Relaxed structures from a DFT study of PF5 adsorbed on α-cristobalite SiO2(101) with 4.9 single silanols per nm²

They can include metastable forms and reference structures, such as a clean host or a free molecule. Learned potentials proposed many of the starting structures, and made any amorphous part.

A slab (F5H16O64PSi32), relaxed in r2SCAN+rVV10 with the first 40 atoms held:
118
Lattice="12.8567 0 0 -2.0524 12.6918 0 0 0 29" pbc="T T F"
H 7.08 2.814 5
H 3.353 5.987 5
H -0.375 9.16 5
H 8.755 12.333 5
H 1.73 0.184 5.474
H 10.859 3.357 5.474
H 7.132 6.53 5.474
H 3.405 9.703 5.474
O 5.86 1.102 6.332
O 2.133 4.275 6.332
O 11.262 7.448 6.332
O 7.535 10.621 6.332
Si 6.589 2.542 6.355
Si 2.862 5.715 6.355
Si -0.866 8.888 6.355
Si 8.264 12.061 6.355
Si 2.254 0.294 6.843
O 9.267 0.518 6.773
Si 11.383 3.467 6.843
O 5.539 3.691 6.773
Si 7.656 6.64 6.843
O 1.812 6.864 6.773
Si 3.929 9.813 6.843
O 10.941 10.037 6.773
O 0 2.816 6.898
O 9.129 5.989 6.898
O 5.402 9.162 6.898
O 1.675 12.335 6.898
Si 5.232 0.017 7.345
O 2.383 1.84 7.29
Si 1.505 3.19 7.345
O 11.512 5.013 7.29
Si 10.634 6.363 7.345
O 7.785 8.186 7.29
Si 6.907 9.536 7.345
O 4.058 11.358 7.29
O 7.806 2.577 7.414
O 4.078 5.75 7.414
O 0.351 8.923 7.414
O 9.48 12.096 7.414
Si 5.378 4.889 7.848
Si 9.106 1.719 7.854
O 10.406 2.676 7.862
O 6.676 5.852 7.865
Si 1.653 8.063 7.854
O 2.954 9.022 7.863
Si 10.779 11.237 7.856
O -0.775 12.192 7.863
O 5.245 0.671 8.816
O 1.511 3.833 8.825
O 10.655 7.014 8.819
O 6.89 10.205 8.814
O 5.193 4.288 9.336
O 8.925 1.146 9.353
O 1.505 7.469 9.351
O 10.583 10.659 9.354
O 9.171 5.388 10.242
Si 4.562 0.47 10.259
O 0.054 2.21 10.281
Si 0.843 3.624 10.277
Si 9.973 6.793 10.258
O 5.465 8.588 10.294
Si 6.239 10.019 10.271
O 1.705 11.759 10.259
O 3.557 1.697 10.566
O -0.157 4.852 10.601
O 8.961 8.016 10.567
O 5.225 11.211 10.64
Si 9.396 1.386 10.887
Si 5.67 4.516 10.865
Si 1.941 7.741 10.89
Si 11.064 10.883 10.888
O 7.14 3.924 11.137
O -0.323 10.278 11.134
O 10.858 0.765 11.155
O 9.53 2.959 11.223
O 5.794 6.104 11.162
O 3.417 7.147 11.21
O 2.063 9.318 11.176
O -1.683 12.452 11.239
Si 4.974 7.464 11.336
O 5.727 0.515 11.377
Si 12.405 1.141 11.4
O 2.008 3.661 11.4
Si 8.684 4.323 11.373
O 11.128 6.821 11.389
O 7.431 10.037 11.361
Si 1.221 10.679 11.375
Si 3.329 2.792 11.742
Si -0.395 5.976 11.748
Si 8.724 9.136 11.711
O 8.328 0.639 11.842
O 4.606 3.784 11.832
O 0.874 6.978 11.831
O 10.017 10.091 11.848
Si 4.988 12.354 11.78
O 8.903 4.995 12.838
O 5.422 8.067 12.847
O -0.221 1.775 12.877
O 1.452 11.31 12.851
H 6.397 8.142 13.007
O 2.978 2.058 13.148
O 8.24 8.393 13.09
H 0.684 1.742 13.216
H 9.796 4.936 13.203
O -0.757 5.286 13.174
O 4.593 11.717 13.209
H 2.319 11.161 13.252
H 3.456 1.255 13.383
H 8.689 7.592 13.382
H -0.215 4.559 13.493
H 5.098 11.038 13.67
F 3.37 8.903 13.779
F 3.838 6.734 14.117
P 4.499 8.101 14.573
F 5.301 9.487 14.768
F 5.776 7.325 15.099
F 3.781 8.176 15.95

A slab (F5H16O64PSi32), relaxed in r2SCAN+rVV10 with the first 40 atoms held:
118
Lattice="12.8567 0 0 -2.0524 12.6918 0 0 0 29" pbc="T T F"
H 7.08 2.814 5
H 3.353 5.987 5
H -0.375 9.16 5
H 8.755 12.333 5
H 1.73 0.184 5.474
H 10.859 3.357 5.474
H 7.132 6.53 5.474
H 3.405 9.703 5.474
O 5.86 1.102 6.332
O 2.133 4.275 6.332
O 11.262 7.448 6.332
O 7.535 10.621 6.332
Si 6.589 2.542 6.355
Si 2.862 5.715 6.355
Si -0.866 8.888 6.355
Si 8.264 12.061 6.355
Si 2.254 0.294 6.843
O 9.267 0.518 6.773
Si 11.383 3.467 6.843
O 5.539 3.691 6.773
Si 7.656 6.64 6.843
O 1.812 6.864 6.773
Si 3.929 9.813 6.843
O 10.941 10.037 6.773
O 0 2.816 6.898
O 9.129 5.989 6.898
O 5.402 9.162 6.898
O 1.675 12.335 6.898
Si 5.232 0.017 7.345
O 2.383 1.84 7.29
Si 1.505 3.19 7.345
O 11.512 5.013 7.29
Si 10.634 6.363 7.345
O 7.785 8.186 7.29
Si 6.907 9.536 7.345
O 4.058 11.358 7.29
O 7.806 2.577 7.414
O 4.078 5.75 7.414
O 0.351 8.923 7.414
O 9.48 12.096 7.414
Si 10.774 11.236 7.85
Si 9.107 1.719 7.853
O 10.408 2.674 7.865
Si 5.379 4.895 7.857
O 6.682 5.848 7.862
Si 1.649 8.066 7.854
O 2.954 9.019 7.864
O -0.775 12.187 7.865
O 5.242 0.628 8.841
O 1.531 3.814 8.833
O 10.659 7.002 8.823
O 6.959 10.188 8.815
O 10.522 10.651 9.331
O 8.919 1.145 9.354
O 5.196 4.364 9.373
O 1.45 7.509 9.358
O 9.253 5.293 10.232
O 5.517 8.462 10.167
Si 6.294 9.88 10.24
Si 4.58 0.375 10.29
O 0.112 2.121 10.253
Si 0.88 3.547 10.283
Si 10.007 6.727 10.268
O 1.725 11.665 10.273
O -0.146 4.747 10.627
O 8.964 7.908 10.619
O 5.238 11.06 10.581
O 3.612 1.607 10.657
Si 9.417 1.331 10.887
Si 5.678 4.551 10.912
Si 1.932 7.698 10.893
Si 11.047 10.814 10.853
O -0.343 10.163 10.978
O 10.888 0.722 11.114
O 7.153 3.944 11.132
O 3.419 7.104 11.092
O 9.501 2.884 11.303
O 5.782 6.109 11.349
Si 4.955 7.492 11.348
O 2.042 9.253 11.322
O -1.659 12.371 11.254
O 5.772 0.351 11.397
Si 12.441 1.07 11.38
O 2.04 3.572 11.408
Si 8.705 4.285 11.387
O 11.175 6.759 11.385
O 7.43 9.91 11.383
Si 1.157 10.608 11.374
Si 5.058 12.214 11.685
O 8.37 0.502 11.816
Si 3.373 2.741 11.794
O 4.638 3.748 11.849
Si -0.371 5.888 11.758
O 0.91 6.873 11.836
Si 8.745 9.039 11.761
O 10.019 10.031 11.827
O -0.202 1.732 12.849
O 8.93 4.992 12.836
O 5.136 8.328 12.751
O 1.2 11.315 12.822
H 4.918 10.359 13.024
O 4.848 11.334 13.104
H 0.675 1.628 13.241
O 3.043 2.076 13.233
H 9.823 4.927 13.203
O -0.739 5.2 13.185
H 5.977 8.209 13.215
O 8.383 8.34 13.181
H -0.29 4.384 13.428
H 8.745 7.466 13.36
H 1.808 11.024 13.512
H 3.649 1.423 13.6
F 5.482 0.247 14.249
F 3.177 10.767 14.75
F 7.634 0.149 14.856
P 4.366 11.842 14.95
F 5.33 10.654 15.348
F 3.951 12.213 16.401

A slab (F5H16O64PSi32), relaxed in r2SCAN+rVV10 with the first 40 atoms held:
118
Lattice="12.8567 0 0 -2.0524 12.6918 0 0 0 29" pbc="T T F"
H 7.08 2.814 5
H 3.353 5.987 5
H -0.375 9.16 5
H 8.755 12.333 5
H 1.73 0.184 5.474
H 10.859 3.357 5.474
H 7.132 6.53 5.474
H 3.405 9.703 5.474
O 5.86 1.102 6.332
O 2.133 4.275 6.332
O 11.262 7.448 6.332
O 7.535 10.621 6.332
Si 6.589 2.542 6.355
Si 2.862 5.715 6.355
Si -0.866 8.888 6.355
Si 8.264 12.061 6.355
Si 2.254 0.294 6.843
O 9.267 0.518 6.773
Si 11.383 3.467 6.843
O 5.539 3.691 6.773
Si 7.656 6.64 6.843
O 1.812 6.864 6.773
Si 3.929 9.813 6.843
O 10.941 10.037 6.773
O 0 2.816 6.898
O 9.129 5.989 6.898
O 5.402 9.162 6.898
O 1.675 12.335 6.898
Si 5.232 0.017 7.345
O 2.383 1.84 7.29
Si 1.505 3.19 7.345
O 11.512 5.013 7.29
Si 10.634 6.363 7.345
O 7.785 8.186 7.29
Si 6.907 9.536 7.345
O 4.058 11.358 7.29
O 7.806 2.577 7.414
O 4.078 5.75 7.414
O 0.351 8.923 7.414
O 9.48 12.096 7.414
Si 5.378 4.889 7.848
Si 9.106 1.718 7.853
O 10.406 2.676 7.863
O 6.676 5.852 7.865
Si 1.653 8.063 7.853
O 2.954 9.022 7.863
Si 10.779 11.237 7.855
O -0.775 12.192 7.864
O 5.245 0.67 8.816
O 1.511 3.834 8.825
O 10.657 7.015 8.818
O 6.892 10.206 8.814
O 5.193 4.289 9.336
O 1.505 7.468 9.35
O 8.924 1.145 9.352
O 10.58 10.658 9.353
O 9.177 5.384 10.241
Si 4.565 0.469 10.262
O 0.06 2.207 10.282
Si 0.846 3.623 10.278
Si 9.977 6.791 10.258
O 5.471 8.586 10.292
Si 6.242 10.018 10.271
O 1.707 11.758 10.264
O 3.561 1.696 10.573
O -0.156 4.848 10.606
O 8.963 8.012 10.57
O 5.228 11.209 10.642
Si 9.4 1.383 10.885
Si 5.674 4.516 10.864
Si 1.945 7.739 10.888
Si 11.066 10.879 10.886
O 10.862 0.761 11.148
O 7.144 3.922 11.131
O -0.32 10.272 11.125
O 9.535 2.956 11.223
O 5.8 6.104 11.162
O 3.422 7.145 11.204
O 2.067 9.315 11.175
O -1.678 12.447 11.239
Si 4.978 7.463 11.334
O 5.732 0.515 11.378
Si 12.409 1.136 11.398
O 2.013 3.662 11.399
Si 8.689 4.32 11.371
O 11.133 6.82 11.389
O 7.435 10.036 11.359
Si 1.222 10.674 11.374
Si 3.334 2.794 11.745
Si -0.39 5.976 11.75
Si 8.727 9.135 11.712
O 8.334 0.636 11.842
O 4.613 3.784 11.833
O 0.88 6.976 11.83
O 10.021 10.088 11.848
Si 4.992 12.352 11.782
O 8.904 4.991 12.837
O 5.423 8.068 12.844
O -0.222 1.768 12.877
O 1.444 11.299 12.854
H 6.398 8.143 13.006
O 8.24 8.395 13.092
H 0.681 1.732 13.22
O 2.982 2.069 13.156
H 9.796 4.93 13.204
O -0.75 5.291 13.179
O 4.601 11.718 13.212
H 2.305 11.14 13.264
H 3.476 1.283 13.408
H 8.69 7.596 13.388
H -0.201 4.572 13.503
H 5.105 11.039 13.672
F 3.37 8.901 13.779
F 3.841 6.732 14.112
P 4.501 8.098 14.571
F 5.302 9.485 14.768
F 5.779 7.322 15.095
F 3.784 8.169 15.949

A slab (F5H16O64PSi32), relaxed in r2SCAN+rVV10 with the first 40 atoms held:
118
Lattice="12.8567 0 0 -2.0524 12.6918 0 0 0 29" pbc="T T F"
H 7.08 2.814 5
H 3.353 5.987 5
H -0.375 9.16 5
H 8.755 12.333 5
H 1.73 0.184 5.474
H 10.859 3.357 5.474
H 7.132 6.53 5.474
H 3.405 9.703 5.474
O 5.86 1.102 6.332
O 2.133 4.275 6.332
O 11.262 7.448 6.332
O 7.535 10.621 6.332
Si 6.589 2.542 6.355
Si 2.862 5.715 6.355
Si -0.866 8.888 6.355
Si 8.264 12.061 6.355
Si 2.254 0.294 6.843
O 9.267 0.518 6.773
Si 11.383 3.467 6.843
O 5.539 3.691 6.773
Si 7.656 6.64 6.843
O 1.812 6.864 6.773
Si 3.929 9.813 6.843
O 10.941 10.037 6.773
O 0 2.816 6.898
O 9.129 5.989 6.898
O 5.402 9.162 6.898
O 1.675 12.335 6.898
Si 5.232 0.017 7.345
O 2.383 1.84 7.29
Si 1.505 3.19 7.345
O 11.512 5.013 7.29
Si 10.634 6.363 7.345
O 7.785 8.186 7.29
Si 6.907 9.536 7.345
O 4.058 11.358 7.29
O 7.806 2.577 7.414
O 4.078 5.75 7.414
O 0.351 8.923 7.414
O 9.48 12.096 7.414
Si 10.774 11.236 7.85
Si 9.107 1.719 7.853
O 10.408 2.674 7.865
Si 5.379 4.895 7.857
O 6.682 5.848 7.862
Si 1.649 8.066 7.854
O 2.954 9.019 7.864
O -0.775 12.187 7.865
O 5.241 0.627 8.841
O 1.531 3.814 8.832
O 10.66 7.002 8.823
O 6.959 10.186 8.816
O 10.521 10.651 9.331
O 8.92 1.145 9.354
O 5.196 4.363 9.373
O 1.45 7.51 9.358
O 9.255 5.291 10.232
O 5.518 8.461 10.169
Si 6.295 9.879 10.241
Si 4.581 0.373 10.292
O 0.115 2.119 10.253
Si 0.881 3.546 10.283
Si 10.008 6.726 10.268
O 1.727 11.662 10.274
O -0.146 4.744 10.627
O 8.965 7.906 10.619
O 5.24 11.059 10.583
O 3.612 1.604 10.661
Si 9.419 1.331 10.886
Si 5.679 4.55 10.911
Si 1.932 7.696 10.894
Si 11.047 10.812 10.852
O -0.343 10.161 10.975
O 10.89 0.722 11.113
O 7.154 3.943 11.129
O 3.419 7.102 11.091
O 9.503 2.884 11.303
O 5.782 6.108 11.349
Si 4.956 7.491 11.349
O 2.041 9.251 11.325
O -1.658 12.369 11.254
O 5.773 0.349 11.398
Si 12.444 1.069 11.379
O 2.042 3.572 11.408
Si 8.706 4.285 11.386
O 11.176 6.757 11.385
O 7.432 9.908 11.384
Si 1.156 10.606 11.375
Si 5.06 12.214 11.685
O 8.372 0.503 11.816
Si 3.375 2.741 11.795
O 4.64 3.747 11.848
Si -0.37 5.885 11.758
O 0.911 6.87 11.836
Si 8.747 9.037 11.762
O 10.02 10.029 11.828
O -0.198 1.731 12.848
O 8.93 4.992 12.835
O 5.135 8.323 12.753
O 1.195 11.314 12.822
H 4.924 10.361 13.03
O 4.854 11.336 13.107
H 0.679 1.628 13.239
O 3.044 2.08 13.237
H 9.822 4.924 13.204
O -0.739 5.198 13.186
H 5.972 8.199 13.221
O 8.385 8.336 13.181
H -0.29 4.381 13.428
H 8.746 7.461 13.358
H 1.803 11.027 13.513
H 3.652 1.431 13.606
F 5.494 0.255 14.246
F 3.173 10.776 14.741
F 7.644 0.141 14.863
P 4.369 11.842 14.948
F 5.324 10.647 15.348
F 3.951 12.213 16.398

A slab (F5H16O64PSi32), relaxed in r2SCAN+rVV10 with the first 40 atoms held:
118
Lattice="12.8567 0 0 -2.0524 12.6918 0 0 0 29" pbc="T T F"
H 7.08 2.814 5
H 3.353 5.987 5
H -0.375 9.16 5
H 8.755 12.333 5
H 1.73 0.184 5.474
H 10.859 3.357 5.474
H 7.132 6.53 5.474
H 3.405 9.703 5.474
O 5.86 1.102 6.332
O 2.133 4.275 6.332
O 11.262 7.448 6.332
O 7.535 10.621 6.332
Si 6.589 2.542 6.355
Si 2.862 5.715 6.355
Si -0.866 8.888 6.355
Si 8.264 12.061 6.355
Si 2.254 0.294 6.843
O 9.267 0.518 6.773
Si 11.383 3.467 6.843
O 5.539 3.691 6.773
Si 7.656 6.64 6.843
O 1.812 6.864 6.773
Si 3.929 9.813 6.843
O 10.941 10.037 6.773
O 0 2.816 6.898
O 9.129 5.989 6.898
O 5.402 9.162 6.898
O 1.675 12.335 6.898
Si 5.232 0.017 7.345
O 2.383 1.84 7.29
Si 1.505 3.19 7.345
O 11.512 5.013 7.29
Si 10.634 6.363 7.345
O 7.785 8.186 7.29
Si 6.907 9.536 7.345
O 4.058 11.358 7.29
O 7.806 2.577 7.414
O 4.078 5.75 7.414
O 0.351 8.923 7.414
O 9.48 12.096 7.414
Si 5.373 4.891 7.848
Si 9.105 1.717 7.852
O 10.405 2.678 7.865
O 6.682 5.839 7.867
Si 1.653 8.066 7.851
O 2.954 9.022 7.863
Si 10.781 11.238 7.854
O -0.775 12.194 7.862
O 5.268 0.665 8.819
O 1.517 3.84 8.823
O 10.638 6.981 8.836
O 6.935 10.175 8.824
O 8.919 1.136 9.348
O 5.127 4.311 9.333
O 1.483 7.488 9.35
O 10.604 10.67 9.357
O 0.092 2.155 10.229
O 1.787 11.664 10.217
Si 4.608 0.396 10.261
Si 0.876 3.569 10.274
O 9.229 5.353 10.343
Si 10.015 6.772 10.307
O 5.555 8.469 10.255
Si 6.295 9.909 10.278
O 3.577 1.586 10.607
O 5.25 11.092 10.622
O -0.149 4.76 10.66
O 9.011 7.979 10.659
Si 9.409 1.317 10.882
Si 5.653 4.477 10.852
Si 1.997 7.697 10.874
Si -1.752 10.877 10.886
O 7.124 3.818 10.97
O 10.888 0.723 11.105
O 3.467 7.079 11.102
O -0.279 10.259 11.109
O 9.514 2.885 11.274
Si 8.634 4.225 11.328
O 5.825 6.029 11.259
O 2.104 9.259 11.258
O -1.63 12.442 11.267
O 5.773 0.415 11.383
Si 12.428 1.117 11.369
O 2.048 3.587 11.385
O 11.215 6.8 11.391
Si 5.017 7.425 11.381
O 7.462 9.964 11.394
Si 1.266 10.633 11.363
O 8.368 0.521 11.828
Si 3.354 2.708 11.756
O 4.637 3.693 11.834
Si -0.326 5.935 11.754
O 0.953 6.91 11.827
Si 8.782 9.12 11.797
O 10.066 10.103 11.85
Si 5.03 12.233 11.753
O -0.243 1.822 12.825
F 8.706 4.803 12.797
O 1.482 11.328 12.82
O 5.229 8.082 12.852
H 0.643 1.776 13.208
O 2.996 1.998 13.173
O -0.615 5.31 13.239
H 6.115 8.017 13.233
O 8.421 8.469 13.23
H 2.376 11.266 13.184
O 4.661 11.551 13.183
H 3.369 1.128 13.348
H -0.54 4.36 13.381
H 5.128 10.751 13.442
H 9.057 7.917 13.709
H 10.972 6.043 14.088
O 10.238 6.554 14.519
F 10.622 4.572 15.59
F 8.418 4.812 15.637
P 9.599 5.806 15.744
F 8.561 7.006 15.909
F 10.117 6.046 17.181
